Relaxed crystal structures

Cs2Mg2Mo3O12 (P213), relaxed in r2SCAN:
{"group": "P2_13", "cell": {"a": 10.879}, "sites": [["Cs", "4a", 0.0716, 0.0716, 0.0716], ["Cs", "4a", 0.2929, 0.2929, 0.2929], ["Mg", "4a", 0.5871, 0.5871, 0.5871], ["Mg", "4a", 0.8625, 0.8625, 0.8625], ["Mo", "12b", 0.6266, 0.4491, 0.2757], ["O", "12b", 0.6456, 0.499, 0.4284], ["O", "12b", 0.7666, 0.473, 0.1968], ["O", "12b", 0.5799, 0.2936, 0.2678], ["O", "12b", 0.5139, 0.5385, 0.2002]]}

AgMgVO4 (Pnma), relaxed in r2SCANh:
{"group": "Pnma", "cell": {"a": 9.387, "b": 6.697, "c": 5.305}, "sites": [["Ag", "4c", 0.3492, 0.25, 0.0029], ["Mg", "4a", 0, 0, 0], ["V", "4c", 0.1781, 0.25, 0.4766], ["O", "8d", 0.1147, 0.0526, 0.3164], ["O", "4c", 0.3648, 0.25, 0.4428], ["O", "4c", 0.1155, 0.25, 0.7841]]}

KMgVO4 (Pnma), relaxed in r2SCAN:
{"group": "Pnma", "cell": {"a": 9.429, "b": 7.15, "c": 5.49}, "sites": [["K", "4c", 0.3503, 0.25, 0.9818], ["Mg", "4a", 0, 0, 0], ["V", "4c", 0.1799, 0.25, 0.4564], ["O", "8d", 0.1201, 0.0671, 0.2894], ["O", "4c", 0.3659, 0.25, 0.4603], ["O", "4c", 0.1087, 0.25, 0.7456]]}

NaMgVO4 (Pnma), relaxed in r2SCAN:
{"group": "Pnma", "cell": {"a": 9.371, "b": 6.726, "c": 5.23}, "sites": [["Na", "4c", 0.3532, 0.25, 0.9864], ["Mg", "4a", 0, 0, 0], ["V", "4c", 0.1806, 0.25, 0.4772], ["O", "8d", 0.1148, 0.0525, 0.3193], ["O", "4c", 0.3664, 0.25, 0.4383], ["O", "4c", 0.1196, 0.25, 0.7904]]}

NaMgAsO4 (Pnma), relaxed in r2SCAN:
{"group": "Pnma", "cell": {"a": 9.221, "b": 6.821, "c": 5.173}, "sites": [["Na", "4c", 0.3514, 0.25, 0.9769], ["Mg", "4a", 0, 0, 0], ["As", "4c", 0.18, 0.25, 0.469], ["O", "8d", 0.121, 0.0512, 0.311], ["O", "4c", 0.365, 0.25, 0.4392], ["O", "4c", 0.1179, 0.25, 0.7781]]}

SrMgGeO4 (Pnma), relaxed in r2SCAN:
{"group": "Pnma", "cell": {"a": 11.801, "b": 6.621, "c": 5.021}, "sites": [["Sr", "4c", 0.2741, 0.25, 0.9744], ["Mg", "4a", 0, 0, 0], ["Ge", "4c", 0.0718, 0.25, 0.4132], ["O", "4c", 0.0713, 0.25, 0.7596], ["O", "4c", 0.442, 0.25, 0.2687], ["O", "8d", 0.1377, 0.0391, 0.2625]]}

NaMgVO4 (Pnma), relaxed in r2SCAN:
{"group": "Pnma", "cell": {"a": 10.631, "b": 6.223, "c": 5.106}, "sites": [["Na", "4a", 0, 0, 0], ["Mg", "4c", 0.2768, 0.25, 0.9978], ["V", "4c", 0.1044, 0.25, 0.4432], ["O", "4c", 0.1145, 0.25, 0.7757], ["O", "4c", 0.4516, 0.25, 0.163], ["O", "8d", 0.1774, 0.0354, 0.2954]]}
